Relaxed structures from a DFT study of interstitial N at the 1/2⟨111⟩ 71° mixed dislocation in W (Im-3m)

They can include metastable forms and reference structures, such as a clean host or a free molecule. Learned potentials proposed many of the starting structures, and made any amorphous part.

The defect in the dipole's cell (NW609), relaxed in PBEsol with the first 408 atoms held:
610
Lattice="37.532 0 -0.4553 1.2473 31.2353 0.4388 0 0 8.1959" pbc="T T T"
W 36.922 8.81 -0.157
W 33.022 10.916 -0.154
W 36.726 13.341 -0.213
W 21.42 4.219 -0.142
W 37.208 4.397 -0.07
W 25.363 6.362 -0.116
W 33.159 6.452 -0.11
W 17.566 6.561 -0.118
W 29.231 8.595 -0.12
W 21.526 8.669 -0.101
W 25.385 10.83 -0.106
W 17.797 11.057 -0.054
W 29.192 13.066 -0.135
W 21.614 13.177 -0.065
W 37.399 0.061 0.01
W 13.908 8.953 -0.039
W 6.756 9.249 0.12
W 10.371 11.446 0.058
W 6.653 13.708 0.131
W 2.994 11.273 0.212
W 3.523 6.744 0.343
W 3.838 2.419 0.469
W 7.911 0.322 0.568
W 7.907 4.784 0.565
W 15.943 0.062 0.672
W 11.978 2.424 0.666
W 35.546 11.012 0.735
W 35.432 15.554 0.689
W 31.907 4.207 0.823
W 16.131 4.413 0.751
W 27.957 6.356 0.797
W 20.171 6.474 0.792
W 35.771 6.537 0.798
W 12.288 6.76 0.789
W 24.091 8.611 0.802
W 31.803 8.641 0.783
W 16.423 8.842 0.838
W 27.934 10.818 0.79
W 20.313 10.959 0.836
W 24.13 13.098 0.822
W 31.718 13.124 0.751
W 35.968 2.169 0.872
W 12.826 11.303 0.92
W 16.62 13.393 0.892
W 20.399 15.504 0.876
W 16.709 17.959 0.935
W 9.076 9.259 1.008
W 9.16 13.718 0.997
W 12.926 15.843 0.955
W 9.161 18.182 1.005
W 5.337 20.39 1.029
W 12.977 20.359 0.983
W 1.452 22.523 1.033
W 9.16 22.655 1.008
W 13.052 24.835 1.013
W 5.264 24.85 1.003
W 1.271 26.945 0.972
W 9.16 27.111 1.008
W 5.193 29.272 0.968
W 13.122 29.267 1.047
W 5.451 11.428 1.072
W 1.678 13.475 1.123
W 5.385 15.907 1.051
W 1.591 18.018 1.079
W 1.912 8.925 1.174
W 2.36 4.516 1.311
W 6.277 6.861 1.318
W 2.561 0.18 1.399
W 6.558 2.53 1.437
W 37.383 29.07 1.386
W 10.575 0.283 1.526
W 37.806 20.226 1.523
W 14.682 2.297 1.61
W 10.719 4.663 1.593
W 34.229 13.221 1.635
W 37.92 15.684 1.569
W 18.784 4.309 1.671
W 34.549 4.293 1.742
W 22.768 6.404 1.702
W 30.556 6.389 1.712
W 14.949 6.658 1.708
W 26.66 8.584 1.707
W 18.968 8.748 1.732
W 34.368 8.715 1.682
W 30.483 10.849 1.685
W 22.843 10.88 1.731
W 26.659 13.057 1.709
W 11.452 9.096 1.848
W 15.3 11.17 1.795
W 19.111 13.28 1.779
W 15.421 15.735 1.838
W 7.911 11.514 1.931
W 11.654 13.638 1.864
W 7.902 15.95 1.929
W 11.69 18.141 1.892
W 15.507 20.279 1.878
W 7.886 20.421 1.924
W 4.017 22.598 1.932
W 11.729 22.629 1.912
W 15.649 24.765 1.923
W 7.863 24.883 1.917
W 3.912 27.032 1.891
W 11.777 27.084 1.933
W 7.839 29.327 1.903
W 4.376 9.074 2.019
W 4.16 13.613 1.998
W 4.102 18.114 1.963
W 15.78 29.173 1.978
W 0.517 11.131 2.072
W 0.861 6.637 2.158
W 5.245 0.282 2.342
W 1.129 2.289 2.257
W 5.096 4.655 2.27
W 9.261 2.533 2.429
W 13.256 0.18 2.469
W 17.369 2.176 2.541
W 9.531 6.867 2.54
W 36.726 13.341 2.519
W 32.94 15.429 2.542
W 36.627 17.897 2.471
W 21.42 4.219 2.59
W 13.451 4.529 2.555
W 25.363 6.362 2.616
W 33.159 6.452 2.622
W 17.566 6.561 2.614
W 29.231 8.595 2.612
W 21.526 8.669 2.631
W 36.922 8.81 2.575
W 25.385 10.83 2.626
W 33.022 10.916 2.578
W 29.192 13.066 2.597
W 37.399 0.061 2.742
W 37.208 4.397 2.662
W 13.908 8.953 2.693
W 17.797 11.057 2.678
W 21.614 13.177 2.667
W 14.137 13.515 2.74
W 17.91 15.619 2.723
W 10.371 11.446 2.79
W 10.42 15.925 2.807
W 14.206 18.062 2.78
W 6.628 18.173 2.849
W 10.435 20.409 2.82
W 6.588 22.644 2.835
W 14.294 22.57 2.815
W 2.66 24.786 2.824
W 10.456 24.877 2.831
W 6.541 27.09 2.815
W 2.529 29.18 2.769
W 10.478 29.326 2.844
W 6.756 9.249 2.852
W 2.994 11.273 2.944
W 6.653 13.708 2.863
W 2.88 15.809 2.904
W 2.798 20.323 2.869
W 14.401 27.02 2.856
W 3.523 6.744 3.075
W 3.838 2.419 3.201
W 7.911 0.322 3.3
W 7.907 4.784 3.297
W 15.943 0.062 3.404
W 11.978 2.424 3.398
W 35.432 15.554 3.421
W 16.131 4.413 3.483
W 27.957 6.356 3.529
W 20.171 6.474 3.524
W 35.771 6.537 3.53
W 12.288 6.76 3.521
W 24.091 8.611 3.534
W 31.803 8.641 3.515
W 27.934 10.818 3.522
W 35.546 11.012 3.467
W 31.718 13.124 3.483
W 35.968 2.169 3.604
W 31.907 4.207 3.555
W 16.423 8.842 3.57
W 20.313 10.959 3.568
W 24.13 13.098 3.554
W 16.62 13.393 3.624
W 20.399 15.504 3.608
W 9.076 9.259 3.741
W 12.826 11.303 3.652
W 9.16 13.718 3.729
W 12.926 15.843 3.687
W 16.709 17.959 3.667
W 9.161 18.182 3.737
W 12.977 20.359 3.715
W 9.16 22.655 3.74
W 13.052 24.835 3.745
W 5.264 24.85 3.735
W 1.271 26.945 3.704
W 9.16 27.111 3.74
W 5.193 29.272 3.7
W 5.451 11.428 3.804
W 5.385 15.907 3.783
W 1.591 18.018 3.811
W 5.337 20.39 3.761
W 1.452 22.523 3.765
W 13.122 29.267 3.779
W 1.912 8.925 3.906
W 1.678 13.475 3.855
W 2.36 4.516 4.043
W 6.277 6.861 4.05
W 2.561 0.18 4.131
W 37.383 29.07 4.118
W 6.558 2.53 4.169
W 10.576 0.283 4.258
W 14.682 2.297 4.342
W 10.719 4.663 4.325
W 37.92 15.684 4.301
W 37.806 20.226 4.255
W 18.784 4.309 4.403
W 22.768 6.404 4.434
W 30.556 6.389 4.444
W 14.949 6.658 4.44
W 26.66 8.584 4.439
W 34.368 8.715 4.414
W 30.483 10.849 4.417
W 26.659 13.057 4.441
W 34.229 13.221 4.367
W 34.549 4.293 4.474
W 18.968 8.748 4.464
W 22.843 10.88 4.463
W 15.3 11.17 4.526
W 19.111 13.28 4.511
W 11.452 9.096 4.58
W 11.655 13.638 4.596
W 15.421 15.735 4.57
W 11.69 18.141 4.624
W 15.507 20.279 4.61
W 11.729 22.629 4.644
W 7.863 24.883 4.649
W 3.912 27.032 4.623
W 7.839 29.327 4.635
W 7.911 11.514 4.663
W 4.16 13.613 4.73
W 7.902 15.95 4.661
W 4.102 18.114 4.695
W 7.886 20.421 4.656
W 4.017 22.598 4.664
W 15.649 24.765 4.655
W 11.777 27.084 4.665
W 15.78 29.173 4.71
W 4.376 9.074 4.751
W 0.517 11.131 4.804
W 0.861 6.637 4.89
W 1.129 2.289 4.989
W 5.096 4.655 5.002
W 5.245 0.282 5.074
W 13.256 0.18 5.201
W 9.261 2.533 5.161
W 36.627 17.897 5.203
W 17.369 2.176 5.273
W 21.42 4.219 5.322
W 13.451 4.529 5.287
W 25.363 6.362 5.348
W 17.566 6.561 5.346
W 9.53 6.866 5.272
W 29.231 8.595 5.344
W 36.922 8.81 5.307
W 33.022 10.916 5.31
W 29.192 13.066 5.329
W 36.726 13.341 5.251
W 32.94 15.429 5.274
W 37.207 4.397 5.394
W 33.159 6.452 5.354
W 21.526 8.669 5.363
W 13.908 8.953 5.425
W 25.385 10.83 5.358
W 17.797 11.057 5.41
W 21.614 13.177 5.399
W 37.399 0.061 5.474
W 10.371 11.446 5.522
W 14.137 13.515 5.472
W 17.91 15.619 5.455
W 10.42 15.925 5.539
W 14.206 18.062 5.511
W 14.294 22.57 5.547
W 6.541 27.09 5.547
W 2.529 29.18 5.501
W 6.756 9.249 5.584
W 6.653 13.708 5.595
W 2.88 15.809 5.636
W 6.628 18.173 5.581
W 2.798 20.323 5.601
W 10.435 20.409 5.552
W 6.588 22.644 5.567
W 2.66 24.786 5.556
W 10.456 24.877 5.563
W 14.401 27.02 5.588
W 10.478 29.326 5.576
W 2.994 11.273 5.676
W 3.523 6.744 5.807
W 3.838 2.419 5.933
W 7.911 0.322 6.032
W 7.907 4.784 6.029
W 15.943 0.062 6.136
W 11.978 2.424 6.13
W 16.131 4.413 6.215
W 31.803 8.641 6.246
W 35.546 11.012 6.199
W 31.718 13.124 6.215
W 35.432 15.554 6.153
W 35.968 2.169 6.336
W 31.907 4.207 6.287
W 27.957 6.356 6.261
W 20.171 6.474 6.256
W 35.771 6.537 6.262
W 12.288 6.76 6.253
W 24.091 8.611 6.266
W 16.423 8.842 6.302
W 27.934 10.818 6.254
W 20.313 10.959 6.3
W 24.13 13.098 6.286
W 20.399 15.504 6.34
W 12.826 11.303 6.384
W 16.62 13.393 6.356
W 12.926 15.843 6.419
W 16.709 17.959 6.399
W 12.977 20.359 6.447
W 1.271 26.945 6.436
W 5.193 29.272 6.432
W 9.076 9.26 6.472
W 5.451 11.428 6.536
W 9.16 13.718 6.46
W 5.385 15.907 6.515
W 1.591 18.018 6.543
W 9.161 18.182 6.469
W 5.337 20.39 6.493
W 1.452 22.523 6.497
W 9.16 22.655 6.472
W 13.052 24.835 6.477
W 5.264 24.85 6.467
W 9.16 27.111 6.472
W 13.122 29.267 6.511
W 1.912 8.925 6.638
W 1.678 13.475 6.587
W 2.36 4.516 6.775
W 6.277 6.861 6.782
W 2.561 0.18 6.863
W 6.558 2.53 6.901
W 37.383 29.07 6.85
W 10.575 0.283 6.99
W 37.92 15.684 7.033
W 37.806 20.226 6.987
W 14.682 2.297 7.074
W 18.784 4.309 7.135
W 10.719 4.663 7.057
W 34.368 8.715 7.146
W 30.483 10.849 7.149
W 34.229 13.221 7.099
W 34.549 4.293 7.206
W 22.768 6.404 7.166
W 30.556 6.389 7.176
W 14.949 6.658 7.172
W 26.66 8.584 7.171
W 18.968 8.748 7.196
W 22.843 10.88 7.195
W 26.659 13.057 7.173
W 19.111 13.28 7.243
W 11.452 9.096 7.312
W 15.3 11.17 7.259
W 11.654 13.638 7.328
W 15.421 15.735 7.302
W 15.507 20.279 7.342
W 7.911 11.514 7.395
W 7.902 15.95 7.393
W 4.102 18.114 7.427
W 11.69 18.141 7.356
W 7.886 20.421 7.388
W 4.017 22.598 7.396
W 11.729 22.629 7.376
W 15.649 24.765 7.387
W 7.863 24.883 7.381
W 3.912 27.032 7.355
W 11.777 27.084 7.397
W 15.78 29.173 7.442
W 7.839 29.327 7.367
W 4.376 9.074 7.483
W 0.517 11.131 7.536
W 4.16 13.613 7.462
W 0.861 6.637 7.622
W 1.129 2.289 7.721
W 5.096 4.655 7.734
W 5.245 0.282 7.806
W 13.256 0.18 7.933
W 9.261 2.532 7.893
W 36.627 17.897 7.935
W 17.369 2.176 8.005
W 13.451 4.529 8.019
W 9.531 6.866 8.004
W 32.94 15.429 8.006
W 14.137 13.515 8.204
W 17.91 15.619 8.187
W 14.206 18.062 8.244
W 2.529 29.18 8.234
W 10.42 15.925 8.271
W 6.628 18.173 8.313
W 2.798 20.323 8.333
W 10.435 20.409 8.284
W 6.588 22.644 8.299
W 14.294 22.57 8.279
W 2.66 24.786 8.288
W 10.456 24.877 8.295
W 14.401 27.02 8.32
W 6.541 27.09 8.279
W 10.478 29.326 8.308
W 2.88 15.809 8.368
W 25.344 1.911 -0.123
W 33.294 2.063 -0.052
W 29.28 4.151 -0.098
W 22.348 26.715 0.155
W 22.568 31.058 0.248
W 26.573 28.722 0.305
W 30.585 30.969 0.383
W 30.777 26.604 0.476
W 34.703 28.959 0.465
W 35.304 20.106 0.64
W 34.977 24.601 0.562
W 20.042 2.065 0.737
W 31.66 17.63 0.713
W 31.448 22.164 0.676
W 27.983 1.916 0.82
W 24.044 4.155 0.784
W 27.92 15.288 0.782
W 24.162 17.59 0.843
W 27.908 19.719 0.771
W 20.508 20.059 0.912
W 24.321 22.088 0.854
W 16.846 22.49 0.98
W 20.845 24.576 0.995
W 17.034 26.932 1.041
N 26.917 25.449 1.148
W 25.1 26.559 1.116
W 21.135 28.946 1.103
W 25.251 30.952 1.197
W 29.297 28.725 1.297
W 33.269 31.07 1.325
W 33.488 26.732 1.418
W 33.914 22.313 1.536
W 29.77 24.344 1.458
W 37.587 24.7 1.461
W 34.141 17.764 1.59
W 30.365 19.822 1.636
W 22.701 1.97 1.671
W 26.66 4.128 1.71
W 30.436 15.332 1.661
W 26.66 17.516 1.709
W 26.712 21.96 1.686
W 30.63 1.973 1.754
W 22.893 15.391 1.756
W 19.197 17.842 1.819
W 22.978 19.916 1.785
W 19.383 22.392 1.87
W 23.478 24.458 1.908
W 19.682 26.83 1.957
W 19.878 31.179 2.043
W 23.844 28.82 2.056
W 27.921 30.922 2.165
W 28.124 26.54 2.307
W 36.154 26.844 2.334
W 32.008 28.838 2.266
W 35.958 31.182 2.253
W 36.435 22.426 2.416
W 32.338 24.494 2.384
W 32.825 19.969 2.497
W 25.343 1.912 2.609
W 29.279 4.151 2.634
W 25.401 15.31 2.636
W 29.167 17.532 2.577
W 25.44 19.783 2.644
W 29.046 22.016 2.576
W 33.294 2.063 2.68
W 21.68 17.716 2.7
W 21.89 22.273 2.746
W 18.017 20.179 2.765
W 26.245 24.382 2.828
W 18.246 24.679 2.827
W 22.364 26.71 2.878
W 18.449 29.066 2.903
W 26.578 28.692 3.038
W 22.567 31.061 2.981
W 30.585 30.966 3.12
W 30.788 26.613 3.228
W 34.705 28.959 3.198
W 34.978 24.602 3.294
W 31.659 17.63 3.445
W 35.303 20.107 3.372
W 31.44 22.171 3.414
W 20.042 2.065 3.469
W 24.043 4.155 3.516
W 27.92 15.289 3.513
W 27.905 19.727 3.502
W 27.982 1.914 3.553
W 24.164 17.593 3.575
W 20.509 20.062 3.645
W 24.348 22.134 3.587
W 16.846 22.49 3.711
W 20.853 24.58 3.726
W 17.033 26.932 3.773
W 21.136 28.946 3.834
W 25.078 26.588 3.871
W 25.252 30.952 3.931
W 29.305 28.737 4.062
W 33.267 31.069 4.058
W 29.614 24.38 4.177
W 37.585 24.701 4.193
W 33.485 26.729 4.152
W 34.141 17.764 4.321
W 33.913 22.315 4.267
W 22.702 1.97 4.404
W 26.66 4.129 4.441
W 30.437 15.332 4.392
W 26.66 17.517 4.439
W 30.367 19.821 4.362
W 26.731 21.984 4.408
W 30.629 1.972 4.485
W 22.893 15.391 4.488
W 22.983 19.923 4.514
W 19.198 17.842 4.551
W 19.384 22.392 4.599
W 23.502 24.469 4.626
W 19.683 26.831 4.687
W 23.84 28.815 4.786
W 19.877 31.178 4.774
W 27.916 30.915 4.894
W 27.944 26.431 4.955
W 32.005 28.837 5.003
W 35.958 31.182 4.985
W 36.434 22.425 5.148
W 32.332 24.497 5.116
W 36.153 26.845 5.066
W 32.826 19.967 5.229
W 25.343 1.911 5.341
W 29.168 17.532 5.308
W 29.055 22.002 5.316
W 33.293 2.063 5.412
W 29.28 4.151 5.367
W 25.401 15.31 5.367
W 21.68 17.717 5.432
W 25.441 19.782 5.371
W 18.017 20.179 5.497
W 21.891 22.279 5.471
W 26.246 24.348 5.565
W 18.246 24.678 5.558
W 22.353 26.713 5.611
W 18.45 29.065 5.635
W 22.569 31.057 5.714
W 26.574 28.694 5.775
W 34.702 28.959 5.929
W 30.586 30.969 5.857
W 34.977 24.601 6.024
W 30.755 26.598 5.95
W 35.304 20.106 6.104
W 31.446 22.17 6.143
W 20.042 2.065 6.201
W 24.044 4.154 6.248
W 27.92 15.288 6.245
W 31.659 17.63 6.176
W 27.909 19.716 6.228
W 27.982 1.914 6.284
W 24.164 17.593 6.305
W 24.344 22.12 6.309
W 20.511 20.063 6.376
W 16.846 22.49 6.443
W 20.839 24.579 6.454
W 17.033 26.932 6.505
W 25.077 26.569 6.563
W 21.136 28.946 6.567
W 25.249 30.949 6.662
W 29.27 28.698 6.769
W 33.268 31.07 6.789
W 29.646 24.366 6.905
W 37.586 24.701 6.925
W 33.485 26.732 6.881
W 33.915 22.311 6.999
W 22.701 1.969 7.136
W 30.436 15.333 7.124
W 34.142 17.764 7.054
W 30.366 19.82 7.098
W 26.734 21.927 7.138
W 30.63 1.973 7.219
W 26.66 4.129 7.173
W 22.893 15.391 7.219
W 26.661 17.515 7.172
W 22.982 19.921 7.244
W 19.197 17.843 7.283
W 19.38 22.391 7.331
W 23.439 24.456 7.349
W 19.679 26.829 7.42
W 23.847 28.802 7.52
W 19.878 31.178 7.506
W 27.917 30.918 7.624
W 27.923 26.386 7.705
W 32.001 28.835 7.73
W 35.958 31.182 7.717
W 32.351 24.497 7.838
W 36.153 26.843 7.797
W 36.434 22.426 7.88
W 29.168 17.532 8.041
W 32.825 19.967 7.962
W 25.401 15.31 8.1
W 25.44 19.771 8.105
W 29.056 22.006 8.051
W 21.679 17.716 8.163
W 18.017 20.179 8.229
W 21.882 22.272 8.204
W 25.939 24.157 8.184
W 18.244 24.678 8.292
W 18.449 29.065 8.367
